Relaxed structures from a DFT study of these cases:
- Al (Fm-3m)
- pseudomorphic Al on Rh(111)

They can include metastable forms and reference structures, such as a clean host or a free molecule. Learned potentials proposed many of the starting structures, and made any amorphous part.

Whole layers (AlRh8, net moment 0.6 μB), relaxed in r2SCAN+rVV10 with the first 2 atoms held:
9
Lattice="2.6787 0 0 1.3393 2.3198 0 0 0 37.3" pbc="T T F"
Rh 1.339 0.773 2
Rh 2.679 1.547 4.187
Rh 0 0 6.351
Rh 1.339 0.773 8.55
Rh 2.678 1.546 10.739
Rh 4.017 2.319 12.922
Rh 1.338 0.773 15.09
Rh 2.678 1.546 17.342
Al 4.017 2.319 19.394

Whole layers (AlRh8, net moment 0.3 μB), relaxed in r2SCAN+rVV10 with the first 2 atoms held:
9
Lattice="2.6787 0 0 1.3393 2.3198 0 0 0 37.3" pbc="T T F"
Rh 1.339 0.773 2
Rh 2.679 1.547 4.187
Rh 0 0 6.351
Rh 1.34 0.773 8.55
Rh 2.679 1.546 10.738
Rh 0 0 12.919
Rh 1.34 0.773 15.087
Rh 2.679 1.546 17.332
Al 1.34 0.773 19.37

Whole layers (AlRh8), relaxed in PBEsol with the first 2 atoms held:
9
Lattice="2.673 0 0 1.3365 2.3149 0 0 0 37.2213" pbc="T T F"
Rh 1.337 0.772 1.996
Rh 2.673 1.543 4.178
Rh 0 0 6.34
Rh 1.336 0.772 8.534
Rh 2.673 1.544 10.717
Rh 2.672 0 12.896
Rh 1.336 0.772 15.061
Rh 2.672 1.544 17.294
Al 1.336 0.772 19.343

Whole layers (AlRh8), relaxed in rev-vdW-DF2 with the first 2 atoms held:
9
Lattice="2.6953 0 0 1.3476 2.3342 0 0 0 37.5313" pbc="T T F"
Rh 1.348 0.778 2.012
Rh 2.695 1.556 4.213
Rh 0 0 6.392
Rh 1.347 0.778 8.604
Rh 2.695 1.556 10.805
Rh 0 0 13.002
Rh 1.347 0.778 15.183
Rh 2.695 1.556 17.44
Al 1.347 0.778 19.494

Whole layers (AlRh8), relaxed in RPBE with the first 2 atoms held:
9
Lattice="2.725 0 0 1.3625 2.36 0 0 0 37.946" pbc="T T F"
Rh 1.363 0.787 2.035
Rh 2.725 1.573 4.26
Rh 0 0 6.461
Rh 1.362 0.787 8.698
Rh 2.725 1.574 10.924
Rh 2.725 0 13.144
Rh 1.362 0.787 15.348
Rh 2.724 1.574 17.635
Al 1.362 0.787 19.701

Whole layers (Al2Rh8, net moment 0.3 μB), relaxed in r2SCAN+rVV10 with the first 2 atoms held:
10
Lattice="2.6787 0 0 1.3393 2.3198 0 0 0 37.3" pbc="T T F"
Rh 1.339 0.773 2
Rh 2.679 1.547 4.187
Rh 1.34 2.319 6.355
Rh 1.341 0.773 8.552
Rh 2.681 1.546 10.741
Rh 1.342 2.318 12.923
Rh 1.342 0.772 15.097
Rh 2.682 1.544 17.351
Al 1.343 0.771 19.325
Al 2.683 1.544 21.704

Whole layers (Al2Rh8, net moment 0.3 μB), relaxed in r2SCAN+rVV10 with the first 2 atoms held:
10
Lattice="2.6787 0 0 1.3393 2.3198 0 0 0 37.3" pbc="T T F"
Rh 1.339 0.773 2
Rh 2.679 1.547 4.187
Rh 0 0 6.353
Rh 1.339 0.773 8.551
Rh 2.678 1.547 10.741
Rh 2.678 0 12.921
Rh 1.339 0.774 15.097
Rh 2.678 1.547 17.344
Al 1.339 0.774 19.318
Al 2.678 0.001 21.678

Whole layers (Al2Rh8), relaxed in PBEsol with the first 2 atoms held:
10
Lattice="2.673 0 0 1.3365 2.3149 0 0 0 37.2213" pbc="T T F"
Rh 1.337 0.772 1.996
Rh 2.673 1.543 4.178
Rh 2.673 0 6.339
Rh 1.336 0.772 8.531
Rh 2.673 1.544 10.716
Rh 2.673 0 12.893
Rh 1.336 0.772 15.065
Rh 2.673 1.544 17.298
Al 1.336 0.772 19.282
Al 2.673 0 21.655

Whole layers (Al2Rh8), relaxed in rev-vdW-DF2 with the first 2 atoms held:
10
Lattice="2.6953 0 0 1.3476 2.3342 0 0 0 37.5313" pbc="T T F"
Rh 1.348 0.778 2.012
Rh 2.695 1.556 4.213
Rh 0 0 6.392
Rh 1.348 0.778 8.602
Rh 2.696 1.556 10.805
Rh 0 0 13
Rh 1.348 0.778 15.189
Rh 2.696 1.556 17.446
Al 1.348 0.778 19.433
Al 1.348 2.334 21.821

Whole layers (Al2Rh8), relaxed in RPBE with the first 2 atoms held:
10
Lattice="2.725 0 0 1.3625 2.36 0 0 0 37.946" pbc="T T F"
Rh 1.363 0.787 2.035
Rh 2.725 1.573 4.26
Rh 0 0 6.46
Rh 1.362 0.787 8.696
Rh 2.725 1.573 10.924
Rh 2.725 0 13.142
Rh 1.362 0.787 15.355
Rh 2.725 1.573 17.642
Al 1.362 0.787 19.642
Al 2.724 0 22.042

Whole layers (Al3Rh8, net moment 0.3 μB), relaxed in r2SCAN+rVV10 with the first 2 atoms held:
11
Lattice="2.6787 0 0 1.3393 2.3198 0 0 0 37.3" pbc="T T F"
Rh 1.339 0.773 2
Rh 2.679 1.547 4.187
Rh 0 0 6.353
Rh 1.339 0.773 8.55
Rh 2.679 1.546 10.74
Rh 1.34 2.319 12.922
Rh 1.34 0.773 15.095
Rh 2.679 1.546 17.34
Al 1.34 0.773 19.324
Al 1.341 2.318 21.688
Al 1.34 0.773 24.115

Whole layers (Al3Rh8, net moment 0.3 μB), relaxed in r2SCAN+rVV10 with the first 2 atoms held:
11
Lattice="2.6787 0 0 1.3393 2.3198 0 0 0 37.3" pbc="T T F"
Rh 1.339 0.773 2
Rh 2.679 1.547 4.187
Rh 0 0 6.354
Rh 1.339 0.773 8.55
Rh 2.679 1.547 10.74
Rh 0 0 12.923
Rh 1.339 0.773 15.095
Rh 2.679 1.547 17.344
Al 1.339 0.774 19.324
Al 2.678 0 21.676
Al 2.678 1.547 24.079

Whole layers (Al3Rh8), relaxed in PBEsol with the first 2 atoms held:
11
Lattice="2.673 0 0 1.3365 2.3149 0 0 0 37.2213" pbc="T T F"
Rh 1.337 0.772 1.996
Rh 2.673 1.543 4.178
Rh 2.673 0 6.34
Rh 1.336 0.772 8.532
Rh 2.673 1.543 10.716
Rh 0 0 12.896
Rh 1.337 0.772 15.064
Rh 2.673 1.543 17.299
Al 1.337 0.772 19.293
Al 2.673 0 21.678
Al 2.673 1.543 24.128

Whole layers (Al3Rh8), relaxed in rev-vdW-DF2 with the first 2 atoms held:
11
Lattice="2.6953 0 0 1.3476 2.3342 0 0 0 37.5313" pbc="T T F"
Rh 1.348 0.778 2.012
Rh 2.695 1.556 4.213
Rh 0 0 6.392
Rh 1.347 0.778 8.602
Rh 2.695 1.556 10.805
Rh 0 0 13.002
Rh 1.348 0.778 15.187
Rh 2.696 1.556 17.445
Al 1.348 0.778 19.439
Al 2.695 0 21.835
Al 2.695 1.556 24.306

Whole layers (Al3Rh8), relaxed in RPBE with the first 2 atoms held:
11
Lattice="2.725 0 0 1.3625 2.36 0 0 0 37.946" pbc="T T F"
Rh 1.363 0.787 2.035
Rh 2.725 1.573 4.26
Rh 0 0 6.461
Rh 1.362 0.786 8.696
Rh 2.725 1.573 10.924
Rh 1.362 2.359 13.145
Rh 1.363 0.786 15.354
Rh 2.725 1.573 17.644
Al 1.363 0.786 19.647
Al 1.362 2.359 22.044
Al 2.725 1.573 24.502

Whole layers (AlRh8, net moment 0.4 μB), relaxed in r2SCAN+rVV10 with the first 2 atoms held:
9
Lattice="2.6787 0 0 1.3393 2.3198 0 0 0 37.3" pbc="T T F"
Rh 1.339 0.773 2
Rh 2.679 1.547 4.187
Rh 0 0 6.355
Rh 1.339 0.773 8.555
Rh 2.679 1.546 10.736
Rh 1.34 2.319 12.916
Rh 1.34 0.773 15.169
Al 2.679 1.546 17.172
Rh 1.34 2.32 19.102

Whole layers (AlRh8, net moment 0.5 μB), relaxed in r2SCAN+rVV10 with the first 2 atoms held:
9
Lattice="2.6787 0 0 1.3393 2.3198 0 0 0 37.3" pbc="T T F"
Rh 1.339 0.773 2
Rh 2.679 1.547 4.187
Rh 0 0 6.354
Rh 1.339 0.773 8.554
Rh 2.679 1.547 10.735
Rh 0 0 12.912
Rh 1.339 0.773 15.175
Al 2.679 1.547 17.174
Rh 1.339 0.773 19.095

Whole layers (AlRh8), relaxed in PBEsol with the first 2 atoms held:
9
Lattice="2.673 0 0 1.3365 2.3149 0 0 0 37.2213" pbc="T T F"
Rh 1.337 0.772 1.996
Rh 2.673 1.543 4.178
Rh 0 0 6.342
Rh 1.336 0.772 8.536
Rh 2.673 1.544 10.713
Rh 2.673 0 12.888
Rh 1.336 0.772 15.128
Al 2.673 1.544 17.139
Rh 2.673 0 19.07

Whole layers (AlRh8), relaxed in rev-vdW-DF2 with the first 2 atoms held:
9
Lattice="2.6953 0 0 1.3476 2.3342 0 0 0 37.5313" pbc="T T F"
Rh 1.348 0.778 2.012
Rh 2.695 1.556 4.213
Rh 2.695 0 6.395
Rh 1.347 0.778 8.607
Rh 2.695 1.556 10.802
Rh 2.695 0.001 12.996
Rh 1.347 0.779 15.26
Al 2.695 1.557 17.27
Rh 2.695 0.001 19.206

Whole layers (AlRh8), relaxed in RPBE with the first 2 atoms held:
9
Lattice="2.725 0 0 1.3625 2.36 0 0 0 37.946" pbc="T T F"
Rh 1.363 0.787 2.035
Rh 2.725 1.573 4.26
Rh 0 0 6.463
Rh 1.363 0.787 8.701
Rh 2.725 1.573 10.92
Rh 0 0 13.137
Rh 1.362 0.787 15.432
Al 2.725 1.573 17.46
Rh 0 0 19.411
